Relaxed crystal structures

Na2Mo2O5(SeO3)2 (C2/c), relaxed in HSE06:
{"group": "C2/c", "cell": {"a": 16.592, "b": 6.563, "c": 9.4, "beta": 114.15}, "sites": [["Na", "4c", 0.25, 0.25, 0], ["Na", "4e", 0, 0.7385, 0.25], ["Mo", "8f", 0.1017, 0.2122, 0.2268], ["Se", "8f", 0.1692, 0.2534, 0.613], ["O", "4e", 0, 0.113, 0.25], ["O", "8f", 0.0591, 0.2532, 0.0325], ["O", "8f", 0.1036, 0.4486, 0.3037], ["O", "8f", 0.1247, 0.1082, 0.7111], ["O", "8f", 0.1776, 0.0986, 0.4775], ["O", "8f", 0.226, 0.2408, 0.2391]]}

Ba2MoO4 (I4/mmm), relaxed in HSE06:
{"group": "I4/mmm", "cell": {"a": 4.02, "c": 13.481}, "sites": [["Ba", "4e", 0, 0, 0.3533], ["Mo", "2a", 0, 0, 0], ["O", "4c", 0, 0.5, 0], ["O", "4e", 0, 0, 0.1537]]}

Sr2MoO4 (I4/mmm), relaxed in HSE06:
{"group": "I4/mmm", "cell": {"a": 3.918, "c": 12.825}, "sites": [["Sr", "4e", 0, 0, 0.3512], ["Mo", "2a", 0, 0, 0], ["O", "4c", 0, 0.5, 0], ["O", "4e", 0, 0, 0.1625]]}

MoO(SO4) (P-1), relaxed in HSE06:
{"group": "P-1", "cell": {"a": 5.239, "b": 5.321, "c": 7.421, "alpha": 111.64, "beta": 109.79, "gamma": 89.76}, "sites": [["Mo", "1a", 0, 0, 0], ["Mo", "1g", 0, 0.5, 0.5], ["S", "2i", 0.3809, 0.1268, 0.7523], ["O", "2i", 0.0594, 0.2926, 0.2371], ["O", "2i", 0.2698, 0.1841, 0.92], ["O", "2i", 0.2793, 0.8497, 0.593], ["O", "2i", 0.3186, 0.8365, 0.1556], ["O", "2i", 0.3139, 0.3286, 0.6598]]}

MoO(SO4) (P4/n), relaxed in HSE06:
{"group": "P4/n", "origin": 2, "cell": {"a": 6.47, "c": 3.817}, "sites": [["Mo", "2c", 0.25, 0.25, 0.298], ["S", "2b", 0.25, 0.75, 0.5], ["O", "2c", 0.25, 0.25, 0.7939], ["O", "8g", 0.2949, 0.5692, 0.2808]]}
